Relaxed point defects in CrTi5N6 (C2/m)

Each is one defect in a periodic cell, named by the atoms that it adds and removes. Nearby atoms may have rearranged, and its site needn't be the most stable one. Unless it was free, the lattice is the bulk crystal's, which may come from another functional.

One interstitial H atom (Cr4HN24Ti20, net moment 0.3 μB), relaxed in r2SCAN with the lattice free:
49
Lattice="8.6412 -0.0321 -9.7775 -12.9545 -4.4362 14.658 6.9144 -0.0472 -19.5536" pbc="T T T"
N 12.96 -0.069 -25.651
Cr 11.386 -0.14 -24.366
Ti 10.385 -1.511 -22.016
N 8.664 -1.537 -20.787
Ti 6.95 -1.507 -19.524
Ti 8.647 -1.52 -17.115
Ti 6.05 -0.056 -17.124
N 4.348 -3.047 -15.899
N 6.945 -1.518 -15.895
Ti 5.214 -1.546 -14.678
Cr 7.781 -0.049 -14.684
N 6.089 -0.039 -13.477
N 3.48 -1.532 -13.438
Ti 6.926 -1.469 -12.256
Ti 4.337 -0.03 -12.212
N 2.622 -3.041 -11.015
N 5.211 -1.501 -11.004
N 7.756 -0.043 -10.98
Ti 0.888 -3.004 -9.773
Ti 3.467 -1.51 -9.801
Cr 6.055 -0.029 -9.787
N -0.855 -3.028 -8.57
N 1.708 -1.519 -8.601
Ti 2.551 -0.108 -7.488
Ti -2.572 -3.048 -7.362
Ti 5.19 -1.466 -7.335
N -1.742 -4.491 -6.106
N 0.9 -3.02 -6.121
N 3.488 -1.467 -6.118
Cr -3.452 -4.486 -4.923
Ti -0.842 -3.001 -4.895
Ti 1.742 -1.484 -4.895
N -5.131 -4.479 -3.697
N -2.587 -3.017 -3.695
N -0.001 -1.483 -3.683
Ti -4.299 -3.038 -2.46
Ti 0.88 -0.02 -2.448
N -0.813 -2.982 -1.251
N -3.457 -4.466 -1.223
H -1.29 -3.827 -0.884
Ti -2.698 -2.927 0.096
N -4.349 -3.005 1.219
N -1.732 -1.463 1.213
Ti -6.007 -3.022 2.429
Ti -4.32 -2.986 4.883
N -8.592 -4.456 6.066
N -6.035 -2.987 6.081
Ti -7.701 -3.011 7.274
N -10.312 -4.43 10.945
